Relaxed structures: Fm-3m LaMg3(110) on P-6m2 InSe(0001)

4 cells of LaMg3(110) on 11 of InSe(0001), with [1-10] along [5-4-10]; the film is strained by +2.1% and −4.2% in the plane and +1.0% along its normal. The learned potential PET-MAD placed the film on the substrate, for up to three pairs of terminations. DFT then relaxed up to 6 Å on each side of the interface, with the rest of the substrate held and the rest of the film rigid, and the same atoms of each slab alone.

The interface (88 In, 20 La, 60 Mg and 88 Se atoms), relaxed in r2SCAN+rVV10:
256
Lattice="-2.013 10.4598 0 -14.0909 -3.4866 0 0 0 57.6" pbc="T T F"
Se -14.086 -3.48 6.773
Se -12.073 0.007 6.773
Se -8.047 0.007 6.773
Se -4.021 0.007 6.773
Se -14.086 3.493 6.773
Se -10.06 3.493 6.773
Se -6.034 3.493 6.773
Se -2.008 3.493 6.773
Se -12.073 6.98 6.773
Se -8.047 6.98 6.773
Se -4.021 6.98 6.773
In -14.086 -1.156 8.044
In -10.06 -1.156 8.044
In -6.034 -1.156 8.044
In -12.073 2.331 8.044
In -8.047 2.331 8.044
In -4.021 2.331 8.044
In -14.086 5.817 8.044
In -10.06 5.817 8.044
In -6.034 5.817 8.044
In -2.008 5.817 8.044
In -4.021 9.304 8.044
In -14.091 -1.162 10.834
In -10.065 -1.162 10.834
In -6.039 -1.162 10.834
In -12.078 2.324 10.834
In -8.052 2.324 10.834
In -4.026 2.324 10.834
In -14.091 5.811 10.834
In -10.065 5.811 10.834
In -6.039 5.811 10.834
In -2.013 5.811 10.834
In -4.026 9.298 10.834
Se -12.078 0 12.101
Se -8.052 0 12.101
Se -4.026 0 12.101
Se 0 0 12.101
Se -14.091 3.487 12.101
Se -10.065 3.487 12.101
Se -6.039 3.487 12.101
Se -2.013 3.487 12.101
Se -12.078 6.973 12.101
Se -8.052 6.973 12.101
Se -4.026 6.973 12.101
Se -12.078 -2.324 15.223
Se -14.091 1.162 15.223
Se -10.065 1.162 15.223
Se -6.039 1.162 15.223
Se -2.013 1.162 15.223
Se -12.078 4.649 15.223
Se -8.052 4.649 15.223
Se -4.026 4.649 15.223
Se -10.065 8.135 15.223
Se -6.039 8.135 15.223
Se -2.013 8.135 15.223
In -12.078 0 16.491
In -8.052 0 16.491
In -4.026 0 16.491
In 0 0 16.491
In -14.091 3.487 16.491
In -10.065 3.487 16.491
In -6.039 3.487 16.491
In -2.013 3.487 16.491
In -12.078 6.973 16.491
In -8.052 6.973 16.491
In -4.026 6.973 16.491
In -12.078 0 19.279
In -8.052 0 19.279
In -4.026 0 19.279
In 0 0 19.279
In -14.091 3.487 19.279
In -10.065 3.487 19.279
In -6.039 3.487 19.279
In -2.013 3.487 19.279
In -12.078 6.973 19.279
In -8.052 6.973 19.279
In -4.026 6.973 19.279
Se -12.078 -2.324 20.547
Se -14.091 1.162 20.547
Se -10.065 1.162 20.547
Se -6.039 1.162 20.547
Se -2.013 1.162 20.547
Se -12.078 4.649 20.547
Se -8.052 4.649 20.547
Se -4.026 4.649 20.547
Se -10.065 8.135 20.547
Se -6.039 8.135 20.547
Se -2.013 8.135 20.547
Se -12.078 0 23.669
Se -8.052 0 23.669
Se -4.026 0 23.669
Se 0 0 23.669
Se -14.091 3.487 23.669
Se -10.065 3.487 23.669
Se -6.039 3.487 23.669
Se -2.013 3.487 23.669
Se -12.078 6.973 23.669
Se -8.052 6.973 23.669
Se -4.026 6.973 23.669
In -14.091 -1.162 24.936
In -10.065 -1.162 24.936
In -6.039 -1.162 24.936
In -12.078 2.324 24.936
In -8.052 2.324 24.936
In -4.026 2.324 24.936
In -14.091 5.811 24.936
In -10.065 5.811 24.936
In -6.039 5.811 24.936
In -2.013 5.811 24.936
In -4.026 9.298 24.936
In -14.091 -1.162 27.724
In -10.065 -1.162 27.724
In -6.039 -1.162 27.724
In -12.078 2.324 27.724
In -8.052 2.324 27.724
In -4.026 2.324 27.724
In -14.091 5.811 27.724
In -10.065 5.811 27.724
In -6.039 5.811 27.724
In -2.013 5.811 27.724
In -4.026 9.298 27.724
Se -12.078 0 28.992
Se -8.052 0 28.992
Se -4.026 0 28.992
Se 0 0 28.992
Se -14.091 3.487 28.992
Se -10.065 3.487 28.992
Se -6.039 3.487 28.992
Se -2.013 3.487 28.992
Se -12.078 6.973 28.992
Se -8.052 6.973 28.992
Se -4.026 6.973 28.992
Se -12.078 -2.324 32.114
Se -14.091 1.162 32.114
Se -10.065 1.162 32.114
Se -6.039 1.162 32.114
Se -2.013 1.162 32.114
Se -12.078 4.649 32.114
Se -8.052 4.649 32.114
Se -4.026 4.649 32.114
Se -10.065 8.135 32.114
Se -6.039 8.135 32.114
Se -2.013 8.135 32.114
In -14.098 3.467 33.317
In -8.086 6.945 33.339
In -12.063 7.003 33.32
In -14.09 -3.451 33.419
In -12.092 -0.036 33.37
In -4.02 -0.017 33.446
In -10.071 3.49 33.423
In -6.039 3.484 33.404
In -8.054 0.002 33.466
In -2.063 3.507 33.475
In -4.03 6.97 33.469
In -6.117 0.431 35.682
In -14.437 -0.83 35.8
In -8.905 2.447 35.824
In -3.734 5.027 35.816
In -10.888 0.359 35.882
In -7.398 7.254 36.031
In -5.06 8.879 35.989
In -2.229 9.36 36.011
In -14.085 3.913 36.08
In -11.357 7.435 36.087
In -6.164 3.303 36.302
Se -13.159 1.393 36.912
Se -11.83 5.04 37.3
Se -7.296 -1.658 37.411
Se -10.913 -1.617 37.85
Se -8.019 5.372 37.927
Se -3.796 -0.01 38.321
Se -2.283 3.483 38.256
Se -4.7 6.522 38.279
Se -13.901 -3.192 38.391
Se -9.415 1.916 38.609
Mg -4.756 2.538 38.655
Se -15.109 3.591 38.658
Mg -13.375 6.354 38.92
Mg -14.067 0.914 39.248
Mg -8.137 7.56 39.547
La -10.131 4.639 39.768
La -8.887 -0.938 39.864
Mg -5.136 8.403 40.02
Mg -6.331 5.214 40.066
La -1.897 1.297 40.188
Mg -11.285 1.397 40.23
Mg -7.497 2.293 40.191
Mg -12.425 -1.627 40.325
La -2.904 5.605 40.264
Mg -1.817 8.979 40.317
Mg -5.368 -0.02 40.434
Mg -13.431 3.62 40.583
Mg -8.219 4.743 42.644
La -13.015 0.845 42.713
La -5.719 2.684 42.68
La -6.974 7.822 42.741
Mg -10.527 -1.182 42.761
Mg -7.208 -0.31 42.777
Mg -9.373 1.773 42.842
Mg -11.546 3.866 42.827
La -13.778 6.231 42.772
Mg -10.36 7.032 42.757
Mg -14.186 -2.203 42.905
Mg -3.562 0.338 42.913
Mg -15.21 3.214 42.94
Mg -3.4 8.712 42.851
Mg -2.325 3.503 43.024
Mg -4.639 5.704 42.968
Mg -12.392 -1.716 45.499
La -8.87 -0.847 45.5
Mg -5.347 0.027 45.499
Mg -14.648 0.409 45.5
La -1.825 0.897 45.5
Mg -11.142 1.387 45.5
Mg -7.603 2.152 45.5
Mg -4.097 3.131 45.5
Mg -13.399 3.514 45.499
La -9.877 4.383 45.5
Mg -6.353 5.257 45.499
Mg -15.655 5.639 45.5
La -2.831 6.126 45.5
Mg -12.149 6.617 45.5
Mg -8.609 7.382 45.5
Mg -5.103 8.361 45.5
Mg -14.172 -2.097 48.08
Mg -10.611 -1.341 48.08
Mg -7.127 -0.353 48.08
Mg -3.566 0.402 48.08
Mg -15.178 3.133 48.08
Mg -11.618 3.889 48.08
Mg -8.133 4.877 48.08
Mg -4.572 5.632 48.08
La -12.897 0.896 48.204
Mg -9.373 1.765 48.172
La -5.851 2.639 48.204
Mg -2.327 3.508 48.172
La -13.903 6.126 48.204
Mg -10.379 6.995 48.172
La -6.858 7.869 48.204
Mg -3.334 8.738 48.172
Mg -12.397 -1.722 50.556
Mg -5.352 0.022 50.556
Mg -13.404 3.508 50.556
Mg -6.358 5.252 50.556
La -8.869 -0.848 50.712
La -1.824 0.895 50.712
La -9.876 4.382 50.712
La -2.83 6.125 50.712
Mg -14.578 0.431 50.921
Mg -11.212 1.362 50.922
Mg -7.533 2.174 50.921
Mg -4.166 3.105 50.922
Mg -15.585 5.661 50.921
Mg -12.218 6.592 50.922
Mg -8.54 7.404 50.921
Mg -5.173 8.335 50.922

The strained slab of Fm-3m LaMg3(110) alone (20 La and 60 Mg atoms), relaxed in r2SCAN+rVV10:
80
Lattice="-2.013 10.4598 0 -14.0909 -3.4866 0 0 0 24" pbc="T T F"
Mg -14.504 0.404 6.474
Mg -11.153 1.336 6.473
Mg -7.458 2.148 6.474
Mg -4.108 3.08 6.473
Mg -15.51 5.635 6.474
Mg -12.16 6.567 6.472
Mg -8.464 7.378 6.473
Mg -5.114 8.309 6.473
La -8.802 -0.873 6.678
La -1.757 0.87 6.677
La -9.809 4.357 6.677
La -2.763 6.1 6.677
Mg -12.325 -1.745 6.888
Mg -5.28 -0.001 6.888
Mg -13.332 3.485 6.888
Mg -6.286 5.229 6.888
La -12.827 0.871 9.272
Mg -9.305 1.742 9.302
La -5.782 2.614 9.272
Mg -2.26 3.485 9.302
La -13.834 6.1 9.272
Mg -10.312 6.972 9.302
La -6.789 7.843 9.272
Mg -3.266 8.715 9.302
Mg -14.107 -2.134 9.379
Mg -10.543 -1.356 9.378
Mg -7.061 -0.391 9.379
Mg -3.497 0.387 9.378
Mg -15.114 3.095 9.379
Mg -11.549 3.874 9.378
Mg -8.069 4.839 9.379
Mg -4.503 5.617 9.378
Mg -12.325 -1.742 12.016
La -8.803 -0.873 12.016
Mg -5.279 0.001 12.016
Mg -14.581 0.383 12.016
La -1.758 0.871 12.016
Mg -11.075 1.361 12.016
Mg -7.536 2.127 12.016
Mg -4.029 3.105 12.016
Mg -13.331 3.488 12.016
La -9.81 4.357 12.016
Mg -6.286 5.231 12.016
Mg -15.587 5.613 12.016
La -2.764 6.101 12.016
Mg -12.081 6.591 12.016
Mg -8.542 7.356 12.016
Mg -5.036 8.335 12.016
Mg -14.105 -2.123 14.596
Mg -10.544 -1.367 14.596
Mg -7.059 -0.379 14.596
Mg -3.499 0.376 14.596
Mg -15.111 3.107 14.596
Mg -11.55 3.862 14.596
Mg -8.066 4.851 14.596
Mg -4.505 5.606 14.596
La -12.83 0.87 14.721
Mg -9.306 1.739 14.689
La -5.784 2.613 14.721
Mg -2.26 3.482 14.689
La -13.836 6.1 14.721
Mg -10.312 6.969 14.689
La -6.791 7.843 14.721
Mg -3.267 8.712 14.689
Mg -12.33 -1.747 17.073
Mg -5.284 -0.004 17.073
Mg -13.336 3.482 17.073
Mg -6.291 5.226 17.073
La -8.802 -0.874 17.229
La -1.757 0.869 17.229
La -9.809 4.356 17.229
La -2.763 6.099 17.229
Mg -14.511 0.405 17.438
Mg -11.145 1.336 17.439
Mg -7.466 2.148 17.438
Mg -4.099 3.079 17.439
Mg -15.518 5.635 17.438
Mg -12.151 6.566 17.439
Mg -8.472 7.378 17.438
Mg -5.106 8.309 17.439
